Relaxed surfaces of Zr4Co2Mn3Fe3 (R-3m)

Miller indices refer to the conventional cell with roughly a = 5.1 Å, c = 24.4 Å. A slab's termination, or an adsorbate's site, needn't be the most stable one. Unless it was free, the lattice is the bulk crystal's, which may come from another functional.

A (0001) slab (4 Co, 6 Fe, 6 Mn and 8 Zr atoms, net moment 30.9 μB), relaxed in r2SCAN with the first 8 atoms held:
24
Lattice="5.1096 0 0 -2.5548 4.425 0 0 0 29.6561" pbc="T T F"
Zr 2.555 1.475 13.072
Co 0 0 13.599
Zr 0 2.95 14.065
Fe 1.277 0.738 15.591
Fe 3.832 0.738 15.591
Fe 2.555 2.95 15.591
Zr 0 2.95 17.117
Co 2.555 1.475 17.582
Fe 2.555 0.01 7.613
Fe 1.286 2.208 7.613
Fe 3.824 2.208 7.613
Zr 0 0 8.88
Co 0 2.95 9.491
Zr 2.555 1.475 10.029
Mn 0 1.474 11.546
Mn -1.278 3.688 11.546
Mn 1.278 3.688 11.546
Zr 0 0 18.115
Mn 2.555 0.01 19.657
Mn 1.286 2.208 19.657
Mn 3.824 2.208 19.657
Zr 0 0 21.092
Co 0 2.95 21.556
Zr 2.555 1.475 22.062

A (0001) slab (8 Co, 12 Fe, 12 Mn and 16 Zr atoms, net moment 60.6 μB), relaxed in r2SCAN with the first 22 atoms held:
48
Lattice="5.1096 0 0 0 8.85 0 0 0 31.1818" pbc="T T F"
Mn 0 1.475 13.071
Mn 1.277 3.688 13.071
Mn 3.832 3.688 13.071
Mn 2.555 5.9 13.071
Mn 1.277 8.113 13.071
Mn 3.832 8.113 13.071
Zr 2.555 1.475 14.598
Zr 0 5.9 14.598
Co 0 0 15.125
Co 2.555 4.425 15.125
Zr 0 2.95 15.591
Zr 2.555 7.375 15.591
Fe 1.277 0.738 17.117
Fe 3.832 0.738 17.117
Fe 2.555 2.95 17.117
Fe 1.277 5.163 17.117
Fe 3.832 5.163 17.117
Fe 0 7.375 17.117
Zr 0 2.95 18.642
Zr 2.555 7.375 18.642
Co 2.555 1.475 19.108
Co 0 5.9 19.108
Zr 0 8.847 7.657
Fe 2.555 0.028 9.055
Fe 1.255 2.128 9.083
Fe 3.855 2.128 9.083
Fe 0 4.434 9.056
Fe 1.228 6.721 9.082
Fe 3.882 6.721 9.082
Zr 2.555 4.429 10.321
Zr 0 8.847 10.61
Co 0 2.951 10.995
Co 2.555 7.382 11.033
Zr 0 5.879 11.538
Zr 2.555 1.494 11.563
Zr 0 0.003 19.64
Zr 2.555 4.418 19.682
Mn 2.555 0.017 21.103
Mn 1.297 6.638 21.12
Mn 3.813 6.638 21.12
Mn 1.293 2.199 21.165
Mn 3.817 2.199 21.165
Mn 0 4.406 21.204
Zr 0 8.742 22.648
Zr 2.555 4.483 22.692
Co 2.555 7.594 23.021
Co 0 2.654 23.067
Zr 2.555 1.469 23.558

A (10-11) slab (6 Co, 9 Fe, 9 Mn and 12 Zr atoms, net moment 48.2 μB), relaxed in r2SCAN with the first 12 atoms held:
36
Lattice="5.1096 0 0 -2.5548 8.2243 0 0 0 27.2396" pbc="T T F"
Zr 0 6.01 11.853
Mn 1.277 0.397 12.127
Mn 3.832 0.397 12.127
Fe 2.555 4.509 12.127
Zr 0 3.008 12.401
Co 2.555 6.733 13.221
Zr 2.555 2.295 14.03
Mn 0 0.794 14.304
Fe -1.277 4.906 14.304
Fe 1.277 4.906 14.304
Zr 0 7.516 14.577
Co 0 3.079 15.386
Zr 2.555 5.158 7.585
Mn -1.287 7.737 7.731
Mn 1.287 7.737 7.731
Fe 0 3.747 7.974
Zr 2.555 2.25 8.128
Co 0 5.945 8.887
Zr 0 1.502 9.687
Mn 2.555 0.044 9.898
Fe 1.29 4.121 9.977
Fe 3.819 4.121 9.977
Zr 2.555 6.721 10.24
Co 2.555 2.28 11.044
Zr 2.555 6.806 16.175
Fe 0 5.286 16.446
Mn 1.263 1.189 16.551
Mn 3.846 1.189 16.551
Zr 2.555 3.781 16.763
Co 0 7.533 17.568
Zr 0 3.14 18.443
Fe -1.3 5.752 18.495
Fe 1.3 5.752 18.495
Mn 2.555 1.559 18.797
Zr 0 0.03 18.907
Co 2.555 3.993 19.402

A (01-12) slab (6 Co, 9 Fe, 9 Mn and 12 Zr atoms, net moment 48 μB), relaxed in r2SCAN with the first 12 atoms held:
36
Lattice="5.1096 0 0 0 8.6119 0 0 0 25.9269" pbc="T T F"
Zr 2.555 2.63 11.657
Zr 0 6.937 11.658
Mn 0 4.065 12.18
Fe 2.555 8.371 12.18
Zr 0 1.192 12.703
Zr 2.555 5.499 12.703
Co 2.555 1.124 14.248
Mn 1.277 3.307 14.259
Mn 3.832 3.307 14.259
Co 0 5.489 14.27
Fe 1.277 7.613 14.259
Fe 3.832 7.613 14.259
Zr 0 4.09 7.563
Zr 2.555 8.431 7.64
Mn 2.555 5.585 7.88
Fe 0 1.26 8.126
Zr 2.555 2.682 8.61
Zr 0 6.98 8.601
Fe 1.286 0.501 10.126
Fe 3.824 0.501 10.126
Co 0 2.639 10.11
Mn 1.273 4.817 10.055
Mn 3.837 4.817 10.055
Co 2.555 6.996 10.08
Zr 0 1.12 15.811
Zr 2.555 5.424 15.803
Fe 0 6.838 16.277
Mn 2.555 2.527 16.364
Zr 2.555 8.301 16.944
Zr 0 3.99 16.976
Co 2.555 4.084 18.175
Co 0 8.218 18.186
Fe 1.277 6.168 18.285
Fe 3.832 6.168 18.285
Mn 1.262 1.772 18.508
Mn 3.847 1.772 18.508

A (11-26) slab (10 Co, 15 Fe, 15 Mn and 20 Zr atoms, net moment 80.6 μB), relaxed in r2SCAN with the first 18 atoms held:
60
Lattice="8.85 0 0 2.95 9.5693 0 0 0 25.8005" pbc="T T F"
Zr 2.95 2.822 11.005
Zr 4.425 7.607 11.006
Mn 7.375 4.113 11.82
Fe 8.85 8.897 11.82
Zr 1.475 0.618 12.635
Zr 2.95 5.403 12.635
Co 4.425 1.012 12.884
Mn 5.163 3.431 12.9
Mn 9.588 3.431 12.9
Co 5.9 5.849 12.917
Fe 6.638 8.215 12.9
Fe 11.063 8.215 12.9
Zr 7.375 1.458 13.165
Zr 8.85 6.243 13.166
Mn 2.95 2.749 13.98
Fe 4.425 7.533 13.98
Zr 7.375 4.039 14.795
Zr 8.85 8.823 14.795
Fe 5.851 2.031 7.733
Zr 1.538 3.174 8.298
Zr 2.984 8.311 8.32
Mn 5.249 6.211 8.467
Mn 9.517 6.22 8.45
Fe 3.697 1.363 8.713
Fe 8.038 1.366 8.699
Co 4.443 3.65 8.688
Co 5.863 8.661 8.785
Zr 8.759 9.007 8.826
Zr 7.383 4.105 8.875
Mn 2.963 5.504 9.6
Fe 1.438 0.713 9.663
Zr 5.897 1.959 10.541
Zr 7.39 6.745 10.49
Mn 9.581 4.766 10.645
Mn 5.193 4.808 10.699
Co 10.306 7.226 10.699
Fe 11.037 9.558 10.749
Co 8.849 2.377 10.754
Fe 6.637 9.568 10.795
Fe 6.629 6.852 15.012
Mn 0.767 2.097 15.15
Mn 5.142 2.063 15.084
Co 1.467 4.478 15.051
Fe 2.202 6.872 15.05
Co 2.964 9.203 15.066
Zr 4.413 4.884 15.303
Zr 2.938 0.102 15.361
Mn 7.39 1.343 16.127
Fe 8.851 6.183 16.108
Zr 4.4 7.398 16.924
Zr 3.001 2.696 16.997
Co 5.945 3.271 16.966
Co 7.412 7.856 17.027
Fe 2.155 5.465 17.075
Fe 6.694 5.541 17.102
Mn 0.743 0.614 17.307
Mn 5.196 0.688 17.3
Zr 8.831 3.593 17.464
Zr 10.216 8.182 17.503
Mn 5.959 9.33 18.384

A (10-14) slab (12 Co, 18 Fe, 18 Mn and 24 Zr atoms, net moment 96 μB), relaxed in r2SCAN with the first 28 atoms held:
72
Lattice="5.1096 0 0 0 20.0273 0 0 0 25.7266" pbc="T T F"
Zr 2.555 3.841 11.075
Zr 2.555 8.847 11.076
Zr 2.555 13.854 11.075
Zr 2.555 18.861 11.076
Co 0 0.079 11.993
Mn 0 2.607 11.975
Co 0 5.136 11.956
Fe 0 7.614 11.975
Co 0 10.092 11.993
Mn 0 12.621 11.975
Co 0 15.149 11.956
Fe 0 17.628 11.975
Zr 2.555 1.374 12.874
Zr 2.555 6.381 12.874
Zr 2.555 11.387 12.874
Zr 2.555 16.395 12.874
Mn 1.277 3.911 13.762
Mn 3.832 3.911 13.762
Fe 1.277 8.918 13.762
Fe 3.832 8.918 13.762
Mn 1.277 13.924 13.762
Mn 3.832 13.924 13.762
Fe 1.277 18.931 13.762
Fe 3.832 18.931 13.762
Zr 0 1.44 14.651
Zr 0 6.448 14.651
Zr 0 11.454 14.651
Zr 0 16.462 14.651
Zr 0 1.356 7.653
Zr 0 6.341 7.684
Mn 2.555 20.019 8.249
Mn 2.555 9.879 8.295
Co 2.555 2.535 8.505
Fe 2.555 5.002 8.486
Co 2.555 7.375 8.505
Co 2.555 12.675 8.618
Fe 2.555 15.05 8.585
Co 2.555 17.505 8.691
Zr 0 18.731 9.239
Zr 0 3.818 9.348
Zr 0 8.857 9.343
Zr 0 13.855 9.273
Mn 1.265 1.29 10.146
Mn 3.844 1.29 10.146
Fe 1.263 6.33 10.212
Fe 3.847 6.33 10.212
Mn 1.289 11.315 10.201
Mn 3.821 11.315 10.201
Fe 1.255 16.32 10.243
Fe 3.855 16.32 10.243
Fe 2.555 0.218 15.483
Co 2.555 2.664 15.51
Co 2.555 12.671 15.525
Co 2.555 17.802 15.525
Mn 2.555 5.175 15.62
Co 2.555 7.729 15.568
Fe 2.555 10.158 15.555
Mn 2.555 15.246 15.616
Zr 0 3.928 16.428
Zr 0 19.082 16.385
Zr 0 8.997 16.457
Zr 0 14.005 16.454
Fe 1.266 11.521 17.127
Fe 3.844 11.521 17.127
Fe 1.258 1.497 17.244
Fe 3.852 1.497 17.244
Mn 1.263 6.487 17.413
Mn 3.846 6.487 17.413
Mn 1.266 16.788 17.381
Mn 3.843 16.788 17.381
Zr 2.555 3.747 18.123
Zr 2.555 19.323 18.116

A (1 0 -1 10) slab (10 Co, 15 Fe, 15 Mn and 20 Zr atoms, net moment 81 μB), relaxed in r2SCAN with the first 18 atoms held:
60
Lattice="5.1096 0 0 0 16.8234 0 0 0 25.6407" pbc="T T F"
Zr 2.555 3.146 10.967
Zr 0 11.558 10.966
Mn 2.555 7.759 11.756
Fe 0 16.171 11.756
Zr 0 3.961 12.547
Zr 2.555 12.373 12.546
Fe 1.277 1.287 12.82
Fe 3.832 1.287 12.82
Co 2.555 5.478 12.848
Mn 1.277 9.699 12.82
Mn 3.832 9.699 12.82
Co 0 13.92 12.793
Zr 0 7.025 13.095
Zr 2.555 15.437 13.094
Fe 2.555 3.227 13.884
Mn 0 11.639 13.884
Zr 2.555 7.841 14.675
Zr 0 16.253 14.674
Mn 2.555 16.471 7.489
Zr 0 13.042 8.309
Zr 2.555 4.717 8.374
Mn 1.279 1.854 8.594
Mn 3.83 1.854 8.594
Co 0 6.203 8.725
Fe 1.279 10.421 8.708
Fe 3.831 10.421 8.708
Co 2.555 14.397 8.693
Zr 2.555 7.724 8.864
Zr 0 16.068 8.855
Mn 0 3.863 9.642
Fe 2.555 12.288 9.635
Zr 2.555 0.06 10.415
Zr 0 8.472 10.419
Co 0 1.578 10.724
Mn 1.289 5.83 10.674
Mn 3.821 5.83 10.674
Co 2.555 10.032 10.694
Fe 1.263 14.216 10.705
Fe 3.847 14.216 10.705
Co 2.555 1.005 14.911
Co 0 9.356 14.945
Fe 1.294 5.182 14.957
Fe 3.816 5.182 14.957
Mn 1.267 13.569 14.989
Mn 3.843 13.569 14.989
Zr 0 2.534 15.2
Zr 2.555 10.892 15.177
Fe 0 7.128 16.012
Mn 2.555 15.539 16.037
Zr 2.555 3.384 16.759
Zr 0 11.605 16.816
Co 0 4.844 16.863
Mn 1.27 0.767 17.041
Mn 3.839 0.767 17.041
Fe 1.315 9.018 16.982
Fe 3.794 9.018 16.982
Co 2.555 13.18 17.043
Zr 2.555 6.461 17.34
Zr 0 14.669 17.308
Fe 2.555 10.956 17.933

A (11-20) slab (10 Co, 15 Fe, 15 Mn and 20 Zr atoms, net moment 78.1 μB), relaxed in r2SCAN with the first 24 atoms held:
60
Lattice="8.85 0 0 2.95 8.0909 0 0 0 26.4965" pbc="T T F"
Mn 4.425 0 11.332
Zr 8.85 1.527 11.332
Co 2.95 2.054 11.332
Zr 5.9 2.52 11.332
Fe 1.475 4.045 11.332
Zr 5.9 5.571 11.332
Co 8.85 6.037 11.332
Zr 2.95 6.564 11.332
Mn 2.213 0 12.61
Mn 6.638 0 12.61
Fe 3.688 4.045 12.61
Fe 8.113 4.045 12.61
Mn 0 0 13.887
Zr 4.425 1.527 13.887
Co 7.375 2.054 13.887
Zr 1.475 2.52 13.887
Fe 5.9 4.045 13.887
Zr 10.325 5.571 13.887
Co 4.425 6.037 13.887
Zr 7.375 6.564 13.887
Mn 2.213 0 15.164
Mn 6.638 0 15.164
Fe 3.688 4.045 15.164
Fe 8.113 4.045 15.164
Mn 6.517 0.095 7.347
Mn 5.283 7.996 7.347
Fe 8.159 3.949 7.688
Fe 3.641 4.142 7.688
Mn 0 0 8.751
Zr 4.468 1.57 8.777
Co 7.341 2.054 8.829
Zr 1.444 2.516 8.779
Zr 10.356 5.575 8.779
Co 4.459 6.037 8.829
Zr 7.332 6.521 8.777
Fe 5.9 4.045 8.851
Mn 2.243 0.036 9.969
Mn 9.557 8.055 9.969
Fe 3.683 4.037 10.076
Fe 8.117 4.054 10.076
Zr 8.847 1.536 16.44
Co 2.937 2.04 16.428
Zr 5.894 2.511 16.41
Fe 1.475 4.045 16.444
Zr 5.906 5.58 16.41
Co 8.863 6.051 16.428
Zr 2.953 6.555 16.44
Mn 4.425 0 16.478
Fe 3.641 3.983 17.707
Fe 8.159 4.108 17.707
Mn 2.256 0.046 17.807
Mn 9.544 8.045 17.807
Co 7.41 2.124 18.702
Fe 5.9 4.045 18.741
Co 4.391 5.967 18.702
Zr 4.444 1.568 18.935
Zr 7.356 6.523 18.935
Zr 1.401 2.548 18.951
Zr 10.399 5.543 18.951
Mn 0 0 19.083

A (01-15) slab (8 Co, 12 Fe, 12 Mn and 16 Zr atoms, net moment 62.8 μB), relaxed in r2SCAN with the first 18 atoms held:
48
Lattice="5.1096 0 0 2.5548 10.9478 0 0 0 27.8919" pbc="T T F"
Mn 1.277 3.495 11.609
Mn 3.832 3.495 11.609
Fe 2.555 8.969 11.609
Zr 5.11 0.877 12.216
Co 5.11 5.51 12.447
Zr 5.11 10.097 12.637
Mn 2.555 2.005 13.244
Fe 3.832 7.479 13.244
Fe 6.387 7.479 13.244
Zr 2.555 4.861 13.851
Co 2.555 9.448 14.041
Zr 5.11 3.133 14.272
Mn 1.277 0.515 14.879
Mn 3.832 0.515 14.879
Fe 5.11 5.988 14.879
Zr 5.11 8.844 15.486
Co 2.555 2.529 15.718
Zr 2.555 7.116 15.907
Co 5.11 4.248 7.781
Zr 5.11 9.387 7.98
Mn 3.831 6.643 8.307
Mn 6.388 6.643 8.307
Fe 2.555 1.126 8.514
Zr 2.555 3.912 8.862
Co 2.555 8.55 9.233
Zr 5.11 2.013 9.283
Mn 5.11 5.006 9.924
Fe 3.823 10.465 10.012
Fe 6.396 10.465 10.012
Zr 5.11 7.838 10.616
Co 2.555 1.487 10.81
Zr 2.555 6.101 11.01
Fe 1.274 4.502 16.545
Fe 3.835 4.502 16.545
Mn 2.555 9.952 16.507
Zr 5.11 1.901 17.094
Co 5.11 6.448 17.325
Zr 2.555 0.172 17.493
Fe 2.555 3.069 18.172
Mn 3.85 8.461 18.167
Mn 6.369 8.461 18.167
Zr 2.555 5.864 18.774
Co 2.555 10.455 18.987
Zr 5.11 4.065 19.216
Fe 1.282 1.471 19.579
Fe 3.828 1.471 19.579
Mn 5.11 6.819 19.848
Zr 5.11 9.891 20.245

A (10-17) slab (16 Co, 24 Fe, 24 Mn and 32 Zr atoms, net moment 128.1 μB), relaxed in r2SCAN with the first 30 atoms held:
96
Lattice="10.2192 0 0 -2.5548 13.1175 0 0 0 25.9175" pbc="T T F"
Zr 0 8.427 11.1
Zr 5.11 8.427 11.1
Co 2.555 9.875 11.643
Co 7.664 9.875 11.643
Zr 0 11.361 12.138
Zr 5.11 11.361 12.138
Mn 1.277 0.927 12.301
Mn 3.832 0.927 12.301
Mn 6.387 0.927 12.301
Mn 8.942 0.927 12.301
Fe 2.555 7.486 12.301
Fe 7.664 7.486 12.301
Zr 0 3.61 12.464
Zr 5.11 3.61 12.464
Co 2.555 5.096 12.959
Co 7.664 5.096 12.959
Zr 0 6.545 13.502
Zr 5.11 6.545 13.502
Mn 2.555 2.668 13.666
Mn 7.664 2.668 13.666
Fe -1.277 9.227 13.666
Fe 1.277 9.227 13.666
Fe 3.832 9.227 13.666
Fe 6.387 9.227 13.666
Zr 2.555 11.91 13.829
Zr 7.664 11.91 13.829
Co 2.555 0.241 14.372
Co 7.664 0.241 14.372
Zr 0 1.727 14.867
Zr 5.11 1.727 14.867
Co 0 11.513 7.821
Mn -0.002 8.681 8.134
Zr 2.549 12.701 8.114
Zr 7.674 12.714 8.112
Mn 5.109 8.537 8.152
Fe 6.389 2.288 8.335
Fe 8.937 2.296 8.34
Fe 1.254 2.28 8.356
Fe 3.857 2.271 8.353
Zr 2.568 4.958 8.392
Zr 7.648 4.958 8.388
Co -0.001 6.296 8.979
Co 5.109 6.255 8.986
Zr 2.545 7.889 9.419
Zr 7.674 7.89 9.42
Fe -0.006 4.031 9.556
Fe 5.115 4.005 9.567
Mn -1.269 10.541 9.573
Mn 1.269 10.537 9.575
Mn 3.839 10.523 9.596
Mn 6.379 10.527 9.59
Zr 2.556 0.137 9.741
Zr 7.664 0.142 9.775
Co 0.001 1.613 10.257
Co 5.109 1.604 10.259
Zr 2.554 3.087 10.785
Zr 7.665 3.088 10.797
Fe 3.819 5.743 10.942
Fe 6.401 5.745 10.942
Fe 1.288 5.751 10.933
Fe 8.929 5.753 10.934
Mn 2.561 12.303 10.913
Mn 7.657 12.305 10.911
Fe 0.008 10.977 15.015
Fe 5.101 10.976 15.019
Mn 1.285 4.394 15.082
Mn 3.823 4.398 15.086
Mn 6.399 4.399 15.086
Mn 8.932 4.394 15.082
Zr 2.555 7.064 15.238
Zr 7.664 7.072 15.259
Co 0.001 8.614 15.687
Co 5.109 8.617 15.687
Zr 2.552 10.046 16.167
Zr 7.668 10.066 16.177
Fe 1.319 12.711 16.341
Fe 3.791 12.711 16.342
Fe -1.26 12.717 16.351
Fe 6.369 12.717 16.351
Mn -0.003 6.177 16.458
Mn 5.112 6.184 16.455
Zr 2.551 2.167 16.609
Zr 7.669 2.167 16.607
Co -0.001 3.679 17.068
Co 5.11 3.689 17.06
Fe 0 1.326 17.63
Fe 5.112 1.367 17.583
Zr 2.544 5.112 17.574
Zr 7.677 5.109 17.572
Mn -1.283 8.108 17.751
Mn 1.292 8.069 17.755
Mn 3.818 8.075 17.757
Mn 6.394 8.113 17.752
Zr 0.065 10.815 17.803
Zr 5.047 10.812 17.8
Co 7.665 11.869 18.055

A (02-21) slab (10 Co, 15 Fe, 15 Mn and 20 Zr atoms, net moment 80.8 μB), relaxed in r2SCAN with the first 24 atoms held:
60
Lattice="5.1096 0 0 -2.5548 16.2489 0 0 0 26.1554" pbc="T T F"
Mn 1.277 7.723 10.944
Mn 3.832 7.723 10.944
Mn 2.555 15.847 10.944
Zr 2.555 1.119 11.082
Co 2.555 5.61 11.492
Zr 2.555 10.165 11.907
Fe 1.277 3.56 12.045
Fe 3.832 3.56 12.045
Fe 0 11.685 12.045
Zr 2.555 13.204 12.184
Co 0 1.51 12.599
Zr 0 6.002 13.008
Mn 2.555 7.522 13.147
Mn -1.277 15.646 13.147
Mn 1.277 15.646 13.147
Zr 0 9.042 13.286
Co 0 13.534 13.695
Zr 2.555 1.84 14.11
Fe 0 3.359 14.249
Fe -1.277 11.484 14.249
Fe 1.277 11.484 14.249
Zr 2.555 4.879 14.387
Co 2.555 9.433 14.802
Zr 2.555 13.925 15.212
Zr 0 10.579 7.684
Fe 2.555 12.059 7.813
Zr 0 13.557 7.852
Co 2.555 1.91 8.54
Mn 0 7.893 8.631
Zr 2.555 6.331 8.706
Mn -1.268 16.018 8.701
Mn 1.268 16.018 8.701
Zr 2.555 9.405 8.966
Co 2.555 13.908 9.311
Zr 0 2.225 9.645
Fe 2.555 3.793 9.885
Fe -1.266 11.876 9.885
Fe 1.266 11.876 9.885
Zr 0 5.275 10.056
Co 0 9.813 10.387
Zr 0 14.314 10.815
Mn 1.291 7.297 15.426
Mn 3.818 7.297 15.426
Mn 0 15.453 15.385
Zr 0 0.775 15.62
Co 0 5.189 15.929
Zr 0 9.738 16.296
Fe 1.308 3.211 16.358
Fe 3.802 3.211 16.358
Fe 2.555 11.242 16.397
Zr 0 12.834 16.669
Co 2.555 1.162 16.774
Zr 2.555 5.532 17.39
Mn -1.292 15.259 17.64
Mn 1.292 15.259 17.64
Mn 0 7.065 17.694
Zr 2.555 8.621 17.656
Co 2.555 13.106 17.876
Fe -1.302 11.106 18.428
Fe 1.302 11.106 18.428

A (11-23) slab (10 Co, 15 Fe, 15 Mn and 20 Zr atoms, net moment 79.7 μB), relaxed in r2SCAN with the first 24 atoms held:
60
Lattice="8.85 0 0 -1.475 8.4847 0 0 0 26.7215" pbc="T T F"
Zr 1.475 4.543 11.154
Co 4.425 4.988 11.294
Zr 7.375 5.49 11.453
Fe 3.688 2.704 11.913
Fe 8.113 2.704 11.913
Mn 2.95 6.946 11.913
Zr 7.375 8.402 12.372
Co 2.95 0.42 12.531
Zr 5.9 0.864 12.671
Fe 1.475 2.319 13.131
Mn 0.738 6.562 13.131
Mn 5.163 6.562 13.131
Zr 5.9 3.774 13.59
Co 0 4.218 13.731
Zr 2.95 4.721 13.889
Fe 3.688 1.935 14.349
Fe 8.113 1.935 14.349
Mn 7.375 6.177 14.349
Zr 2.95 7.633 14.809
Co 5.9 8.136 14.967
Zr 1.475 0.095 15.108
Fe 5.9 1.55 15.567
Mn 0.738 5.792 15.567
Mn 5.163 5.792 15.567
Zr -0.109 1.589 7.664
Co 2.78 2.044 7.991
Zr 5.687 2.552 7.973
Mn 0.75 8.045 8.128
Mn 5.028 8.283 8.168
Fe 1.409 3.864 8.423
Zr 6.129 5.476 8.641
Zr 2.986 6.197 9.035
Co 0.003 5.728 9.06
Fe 3.692 3.517 9.513
Fe 8.051 3.469 9.455
Mn 7.359 7.801 9.463
Zr 4.396 0.651 9.964
Co 7.324 1.209 10.114
Zr 1.469 1.626 10.254
Mn 5.139 7.293 10.62
Fe 5.896 3.115 10.689
Mn 0.75 7.32 10.661
Zr 1.469 3.01 15.992
Co 4.437 3.429 16.172
Zr 7.377 3.967 16.341
Fe 8.1 1.143 16.734
Fe 3.684 1.178 16.747
Mn 2.952 5.34 16.773
Zr 7.453 6.883 17.327
Co 1.487 7.377 17.307
Zr 4.387 7.756 17.549
Fe 1.472 0.778 17.913
Mn 5.167 4.905 18.08
Mn 0.77 5.049 18.088
Zr 5.882 2.161 18.39
Co 0.027 2.651 18.413
Zr 2.824 3.054 18.762
Fe 3.644 0.37 19.011
Fe 8.093 0.535 19.085
Mn 7.428 4.405 19.36

A (01-18) slab (10 Co, 15 Fe, 15 Mn and 20 Zr atoms, net moment 77.6 μB), relaxed in r2SCAN with the first 24 atoms held:
60
Lattice="5.1096 0 0 0 14.3075 0 0 0 26.2942" pbc="T T F"
Co 0 3.123 11.236
Mn 2.555 6.718 11.261
Co 0 10.312 11.287
Fe 2.555 13.872 11.261
Zr 0 0.427 12.52
Zr 2.555 2.205 12.505
Mn 1.277 4.893 12.513
Mn 3.832 4.893 12.513
Zr 0 7.581 12.52
Zr 2.555 9.359 12.505
Fe 1.277 12.047 12.513
Fe 3.832 12.047 12.513
Co 2.555 13.781 13.738
Mn 0 3.068 13.764
Co 2.555 6.663 13.789
Fe 0 10.222 13.764
Mn 1.277 1.244 15.015
Mn 3.832 1.244 15.015
Zr 2.555 3.932 15.023
Zr 0 5.71 15.008
Fe 1.277 8.397 15.015
Fe 3.832 8.397 15.015
Zr 2.555 11.085 15.022
Zr 0 12.863 15.007
Zr 0 7.559 7.55
Mn 1.28 12.364 7.528
Mn 3.83 12.364 7.528
Zr 0 0.61 7.581
Zr 2.555 2.367 7.555
Zr 2.555 9.382 7.574
Fe 1.275 4.986 7.714
Fe 3.834 4.986 7.714
Fe 0 3.156 8.719
Co 2.555 6.791 8.713
Mn 0 10.348 8.671
Co 2.555 14.079 8.759
Fe 1.272 1.403 10.015
Fe 3.837 1.403 10.015
Zr 2.555 4.059 10.043
Zr 0 5.82 10.043
Mn 1.269 8.528 9.966
Mn 3.841 8.528 9.966
Zr 2.555 11.199 9.968
Zr 0 13.005 10.026
Co 0 3.016 16.255
Fe 2.555 6.571 16.251
Co 0 10.102 16.294
Mn 2.555 13.733 16.285
Zr 2.555 2.14 17.544
Fe 1.27 4.755 17.474
Fe 3.839 4.755 17.474
Zr 2.555 9.164 17.471
Mn 1.287 11.852 17.506
Mn 3.823 11.852 17.506
Zr 0 0.238 17.58
Zr 0 7.28 17.578
Co 2.555 6.455 18.538
Fe 0 2.982 18.555
Co 2.555 13.84 18.553
Mn 0 9.852 18.81
